Relaxed surfaces of SrPd4Bi12 (Im-3)

Miller indices refer to the conventional cell with roughly a = 10.0 Å. A slab's termination, or an adsorbate's site, needn't be the most stable one. Unless it was free, the lattice is the bulk crystal's, which may come from another functional.

A (100) slab (36 Bi, 12 Pd and 3 Sr atoms), relaxed in r2SCAN+rVV10 with the first 17 atoms held:
51
Lattice="9.9 0 0 0 9.9 0 0 0 28.6735" pbc="T T F"
Bi 3.373 1.59 12.65
Bi 6.527 1.59 12.65
Sr 4.95 4.95 12.65
Bi 3.373 8.31 12.65
Bi 6.527 8.31 12.65
Bi 0 1.577 14.24
Bi 1.59 4.95 14.227
Bi 8.31 4.95 14.227
Bi 0 8.323 14.24
Pd 2.475 2.475 15.125
Pd 7.425 2.475 15.125
Pd 2.475 7.425 15.125
Pd 7.425 7.425 15.125
Bi 3.36 0 16.023
Bi 6.54 0 16.023
Bi 4.95 3.373 16.01
Bi 4.95 6.527 16.01
Bi 1.562 3.353 7.796
Bi 8.338 3.353 7.796
Bi 1.562 6.547 7.796
Bi 8.338 6.547 7.796
Sr 0 0 7.994
Bi 3.398 0 9.122
Bi 6.502 0 9.122
Bi 4.95 3.41 9.265
Bi 4.95 6.49 9.265
Pd 2.493 2.461 10.233
Pd 7.407 2.461 10.233
Pd 2.493 7.439 10.233
Pd 7.407 7.439 10.233
Bi 1.587 4.95 10.981
Bi 8.313 4.95 10.981
Bi 0 1.567 11.085
Bi 0 8.333 11.085
Bi 1.553 3.405 17.516
Bi 8.347 3.405 17.516
Bi 1.553 6.495 17.516
Bi 8.347 6.495 17.516
Sr 0 0 17.59
Bi 4.95 3.398 19.234
Bi 4.95 6.502 19.234
Bi 3.37 0 19.253
Bi 6.53 0 19.253
Pd 2.384 2.483 19.875
Pd 7.516 2.483 19.875
Pd 2.384 7.417 19.875
Pd 7.516 7.417 19.875
Bi 0 1.548 20.846
Bi 0 8.352 20.846
Bi 1.536 4.95 20.861
Bi 8.364 4.95 20.861

A (310) slab (48 Bi, 16 Pd and 4 Sr atoms), relaxed in r2SCAN+rVV10:
68
Lattice="9.9 0 0 -4.95 15.6533 0 0 0 27.9226" pbc="T T F"
Bi 5.362 6.989 8.636
Bi -0.002 12.157 8.742
Bi 1.55 1.321 8.777
Bi 8.27 1.522 8.837
Bi 1.573 8.518 9.138
Bi -3.414 13.618 9.131
Bi 3.408 13.655 9.144
Bi -1.633 8.454 9.407
Pd 2.465 11.099 9.48
Sr 4.703 3.164 9.551
Pd -2.423 11.095 9.586
Bi 1.259 4.318 9.711
Bi 7.993 4.633 9.683
Bi 4.976 9.97 9.662
Bi -0.027 15.083 9.654
Pd 3.053 6.322 9.903
Pd 2.478 15.592 10.932
Pd -2.523 15.532 10.973
Bi 4.986 6.022 11.783
Bi -0.026 0.621 11.979
Bi 1.577 11.064 11.978
Bi -1.49 11.066 12.072
Pd 2.466 4.664 12.238
Bi 1.601 7.406 12.155
Pd 7.357 4.681 12.332
Bi -1.567 7.339 12.306
Sr 5.006 12.666 12.283
Bi 3.314 2.029 12.477
Bi 6.481 2.052 12.454
Bi 5.014 9.044 12.707
Bi -0.046 3.622 12.853
Bi 1.538 14.031 12.945
Bi -1.559 14.025 13.049
Pd 2.527 9.39 13.912
Pd -2.423 9.394 14.011
Bi 3.391 4.759 14.873
Bi 6.488 4.753 14.978
Bi 4.904 15.161 15.07
Bi 0.064 9.74 15.216
Bi 3.314 1.102 15.446
Bi 6.481 1.078 15.468
Sr 0.056 6.118 15.64
Bi 3.383 11.445 15.617
Pd 2.407 14.103 15.591
Pd -2.484 14.12 15.685
Bi -3.349 11.378 15.767
Bi -0.026 2.51 15.944
Bi 3.46 7.718 15.85
Bi 6.527 7.72 15.944
Bi 0.036 12.762 16.139
Pd 2.426 3.252 16.95
Pd 7.428 3.192 16.99
Pd -1.897 12.462 18.02
Bi 3.043 14.151 18.24
Bi -3.691 14.466 18.212
Bi 4.923 3.701 18.269
Pd 2.527 7.689 18.336
Bi 0.026 8.813 18.261
Pd 7.415 7.685 18.443
Sr -0.247 15.62 18.371
Bi 3.317 10.33 18.515
Bi -1.542 5.129 18.779
Bi 1.536 5.166 18.791
Bi 6.523 10.266 18.785
Bi 8.27 1.609 19.085
Bi 1.55 1.809 19.145
Bi 4.948 6.626 19.181
Bi 0.412 11.795 19.286

A (111) slab (48 Bi, 16 Pd and 4 Sr atoms), relaxed in r2SCAN+rVV10 with the first 24 atoms held:
68
Lattice="14.0007 0 0 7.0004 12.125 0 0 0 26.4322" pbc="T T F"
Bi 2.376 0.084 11.995
Bi 8.261 2.026 11.979
Bi 12.74 2.015 11.995
Bi 4.625 3.957 11.979
Bi 8.115 6.141 11.979
Sr 14.001 8.083 11.987
Bi 5.886 10.025 11.995
Bi 11.625 5.424 13.016
Bi 17.491 7.355 13.016
Bi 12.886 11.47 13.016
Pd 7 4.042 13.416
Pd 14.001 4.042 13.416
Pd 10.501 10.104 13.416
Pd 17.501 10.104 13.416
Bi 10.51 0.728 13.815
Bi 2.376 2.659 13.815
Bi 8.115 8.738 13.815
Sr 0 0 14.845
Bi 15.262 6.068 14.837
Bi 11.625 7.999 14.837
Bi 15.115 10.183 14.837
Bi 5.886 1.942 14.853
Bi 9.376 4.126 14.853
Bi 5.739 6.057 14.853
Bi 13.48 1.795 8.407
Bi 19.707 10.776 8.407
Bi 8.815 11.679 8.407
Bi 8.803 0.868 8.556
Bi 3.35 4.067 8.556
Bi 8.848 7.19 8.556
Bi 12.697 5.775 8.96
Bi 16.652 8.109 8.96
Bi 12.653 10.367 8.96
Pd 14.001 8.083 9.072
Sr 7 4.042 9.406
Pd 11.279 0.549 9.795
Pd 1.836 2.083 9.795
Pd 7.886 9.493 9.795
Bi 4.617 1.487 10.008
Bi 10.404 3.255 10.008
Bi 5.98 7.383 10.008
Pd 0 0 10.618
Pd 7.032 0.002 10.567
Pd 3.486 6.034 10.567
Pd 10.483 6.089 10.567
Bi 14.976 4.632 10.796
Bi 10.524 8.965 10.796
Bi 16.502 10.653 10.796
Bi 13.125 3.3 15.942
Bi 18.581 9.717 15.942
Bi 10.296 11.234 15.942
Pd 14.001 8.083 16.347
Pd 3.565 1.882 16.353
Pd 10.588 2.146 16.353
Pd 6.848 8.096 16.353
Bi 8.182 0.665 16.689
Bi 3.486 4.707 16.689
Bi 9.334 6.753 16.689
Sr 7 4.042 17.363
Bi 11.988 0.129 17.722
Bi 1.119 1.679 17.722
Bi 7.895 10.317 17.722
Bi 13.475 5.687 17.824
Bi 16.339 8.826 17.824
Bi 12.188 9.737 17.824
Bi 5.382 0.709 18.231
Bi 10.696 4.306 18.231
Bi 4.923 7.11 18.231

A (100) slab (72 Bi, 24 Pd and 6 Sr atoms), relaxed in r2SCAN+rVV10:
102
Lattice="9.9 0 0 0 19.8 0 0 0 30.25" pbc="T T F"
Bi 3.343 18.239 7.824
Bi 6.557 18.239 7.824
Bi 3.371 1.573 7.854
Bi 6.529 1.573 7.854
Sr 0 0.067 8.203
Bi 0 3.492 9.205
Bi 3.386 14.868 9.202
Bi 6.514 14.868 9.202
Bi 0 16.394 9.17
Bi 0 6.567 9.29
Bi 0 13.288 9.263
Bi 3.406 4.966 9.413
Bi 6.494 4.966 9.413
Pd 2.448 2.479 10.283
Pd 7.452 2.479 10.283
Pd 2.454 12.524 10.316
Pd 7.446 12.524 10.316
Pd 2.467 17.313 10.268
Pd 7.433 17.313 10.268
Pd 2.44 7.344 10.382
Pd 7.46 7.344 10.382
Bi 1.546 9.932 10.849
Bi 8.354 9.932 10.849
Bi 4.95 11.503 10.804
Bi 4.95 8.313 10.908
Bi 4.95 1.59 11.032
Bi 4.95 18.247 10.986
Bi 1.576 19.798 11.234
Bi 8.324 19.798 11.234
Sr 4.95 14.834 12.399
Bi 1.548 3.367 12.706
Bi 8.352 3.367 12.706
Bi 1.542 6.46 12.735
Bi 8.358 6.46 12.735
Bi 1.551 13.313 12.7
Bi 8.349 13.313 12.7
Bi 1.558 16.43 12.68
Bi 8.342 16.43 12.68
Sr 4.95 4.948 12.773
Bi 1.592 9.858 14.042
Bi 8.308 9.858 14.042
Bi 4.95 11.466 14.016
Bi 4.95 8.304 14.11
Bi 4.95 18.216 14.206
Bi 4.95 1.599 14.271
Bi 1.569 0.05 14.405
Bi 8.331 0.05 14.405
Pd 2.475 7.425 15.125
Pd 7.425 7.425 15.125
Pd 2.476 12.285 15.096
Pd 7.424 12.285 15.096
Pd 2.475 17.325 15.125
Pd 7.425 17.325 15.125
Pd 2.474 2.565 15.154
Pd 7.426 2.565 15.154
Bi 3.381 14.8 15.845
Bi 6.519 14.8 15.845
Bi 0 13.251 15.979
Bi 0 16.434 16.044
Bi 0 6.546 16.14
Bi 0 3.384 16.234
Bi 3.358 4.992 16.208
Bi 6.542 4.992 16.208
Bi 3.408 8.39 17.515
Bi 6.492 8.39 17.515
Sr 0 9.902 17.477
Bi 3.402 11.483 17.544
Bi 6.498 11.483 17.544
Bi 3.399 1.537 17.55
Bi 6.501 1.537 17.55
Bi 3.392 18.22 17.57
Bi 6.508 18.22 17.57
Sr 0 0.016 17.851
Bi 3.374 14.852 19.016
Bi 6.526 14.852 19.016
Bi 0 13.26 19.218
Bi 0 6.537 19.342
Bi 0 16.403 19.264
Bi 0 3.347 19.446
Bi 3.404 4.918 19.401
Bi 6.496 4.918 19.401
Pd 2.496 2.326 19.934
Pd 7.404 2.326 19.934
Pd 2.51 7.506 19.868
Pd 7.39 7.506 19.868
Pd 2.502 12.371 19.967
Pd 7.398 12.371 19.967
Pd 2.483 17.337 19.982
Pd 7.417 17.337 19.982
Bi 1.544 9.884 20.837
Bi 8.356 9.884 20.837
Bi 4.95 1.562 20.987
Bi 4.95 8.283 20.96
Bi 4.95 11.358 21.045
Bi 1.564 19.782 21.048
Bi 8.336 19.782 21.048
Bi 4.95 18.256 21.08
Sr 4.95 14.783 22.047
Bi 1.579 13.277 22.396
Bi 8.321 13.277 22.396
Bi 1.607 16.411 22.426
Bi 8.293 16.411 22.426
